Relaxed structures: In0.1875Ga0.8125As/In0.1875Al0.1875Ga0.625As on In0.3125Al0.6875As(001)

Each layer is strained to the substrate's lattice, and an alloy is one quasirandom cell.

Bulk In0.1875Al0.1875Ga0.625As, strained in its (001) plane (3 Al, 16 As, 10 Ga and 3 In atoms), relaxed in r2SCAN+rVV10:
32
Lattice="8.1982 0 0 0 8.1982 0 0 0 11.3477" pbc="T T T"
Ga 4.114 4.112 0.685
Ga 8.175 4.115 0.672
Ga 4.124 8.183 0.696
In 8.179 8.187 0.687
As 2.055 4.193 2.019
As 6.131 4.101 2.104
As 2.147 8.102 2.129
As 6.06 0.004 2.214
In 2.081 2.083 3.543
Al 2.082 6.112 3.539
Ga 6.114 6.116 3.55
Ga 6.109 2.086 3.554
As 0.002 6.054 4.878
As 8.103 2.141 4.963
As 4.098 6.133 4.989
As 4.189 2.056 5.072
Ga 4.115 4.112 6.408
Ga 8.179 4.116 6.396
Ga 4.124 8.179 6.42
In 8.188 8.177 6.406
As 2.061 4.099 7.78
As 6.135 4.114 7.804
As 2.147 0 7.888
As 6.066 8.189 7.91
Al 2.08 2.081 9.215
Ga 6.114 2.086 9.227
Al 2.082 6.118 9.211
Ga 6.116 6.118 9.224
As 8.19 6.06 10.529
As -0.001 2.141 10.553
As 4.111 6.136 10.637
As 4.097 2.061 10.66

A superlattice of the two layers (4 Al, 48 As, 35 Ga and 9 In atoms), relaxed in r2SCAN:
96
Lattice="8.1982 0 0 0 8.1982 0 0 0 34.0475" pbc="T T T"
Ga 4.118 4.117 0.73
Ga 8.173 4.121 0.728
Ga 4.121 8.175 0.696
In 8.179 8.172 0.727
As 2.065 4.102 2.1
As 6.129 4.123 2.144
As 2.164 8.195 2.163
As 6.035 8.179 2.206
Ga 2.104 2.062 3.514
Ga 6.096 2.064 3.527
Ga 2.105 6.136 3.522
Ga 6.096 6.138 3.565
As 0.004 2.048 4.796
As 0.012 6.152 4.812
As 4.096 2.062 4.998
As 4.091 6.138 5.013
In 0.006 0.005 6.396
Ga 4.097 0.003 6.411
In 0.006 4.096 6.394
Ga 4.098 4.097 6.403
As 2.142 0.003 7.9
As 6.061 0.002 7.894
As 2.158 4.098 7.88
As 6.045 4.099 7.875
Ga 2.106 2.062 9.263
Ga 6.097 2.062 9.262
Ga 2.105 6.137 9.264
Ga 6.098 6.138 9.263
As 0.004 2.138 10.561
As 0.003 6.063 10.567
As 4.1 2.04 10.713
As 4.101 6.16 10.718
Ga 0.006 4.096 12.042
In 0.008 0.005 12.061
Ga 4.1 0.004 12.122
Ga 4.1 4.096 12.069
As 6.144 4.091 13.437
As 2.062 4.097 13.453
As 2.131 0.004 13.579
As 6.076 0.011 13.562
Ga 2.082 2.088 14.904
Ga 6.126 2.088 14.895
Ga 2.084 6.112 14.892
Ga 6.128 6.113 14.852
As 0 2.144 16.237
As 8.183 6.058 16.195
As 4.108 2.063 16.331
As 4.129 6.133 16.291
Ga 4.117 4.115 17.695
Ga 8.176 4.119 17.689
Ga 4.127 8.178 17.704
In 8.179 8.182 17.702
As 2.058 4.197 19.029
As 6.132 4.102 19.121
As 2.149 8.097 19.137
As 6.059 0.002 19.229
In 2.08 2.083 20.548
Ga 6.107 2.086 20.569
Al 2.082 6.112 20.552
Ga 6.112 6.116 20.567
As 0.003 6.053 21.891
As 8.103 2.14 21.974
As 4.095 6.132 22.004
As 4.183 2.055 22.083
Ga 4.112 4.11 23.422
Ga 8.178 4.114 23.41
Ga 4.12 8.179 23.434
In 8.188 8.175 23.417
As 2.059 4.098 24.796
As 6.133 4.113 24.816
As 2.144 0 24.902
As 6.063 8.189 24.92
Al 2.077 2.08 26.228
Ga 6.11 2.084 26.24
Al 2.078 6.118 26.224
Ga 6.111 6.119 26.237
As 8.187 6.062 27.54
As 8.195 2.137 27.563
As 4.092 2.059 27.673
As 4.105 6.137 27.65
Ga 4.109 4.111 29.044
Ga 8.172 4.113 29.024
In 8.176 8.186 29.049
Ga 4.119 8.183 29.062
As 2.047 4.191 30.376
As 6.132 4.1 30.458
As 2.141 8.103 30.496
As 6.058 0.004 30.577
In 2.07 2.088 31.909
Ga 6.109 2.091 31.914
Al 2.074 6.107 31.897
Ga 6.114 6.111 31.906
As 8.196 6.052 33.244
As 8.095 2.143 33.339
As 4.094 6.122 33.335
As 4.186 2.067 33.426
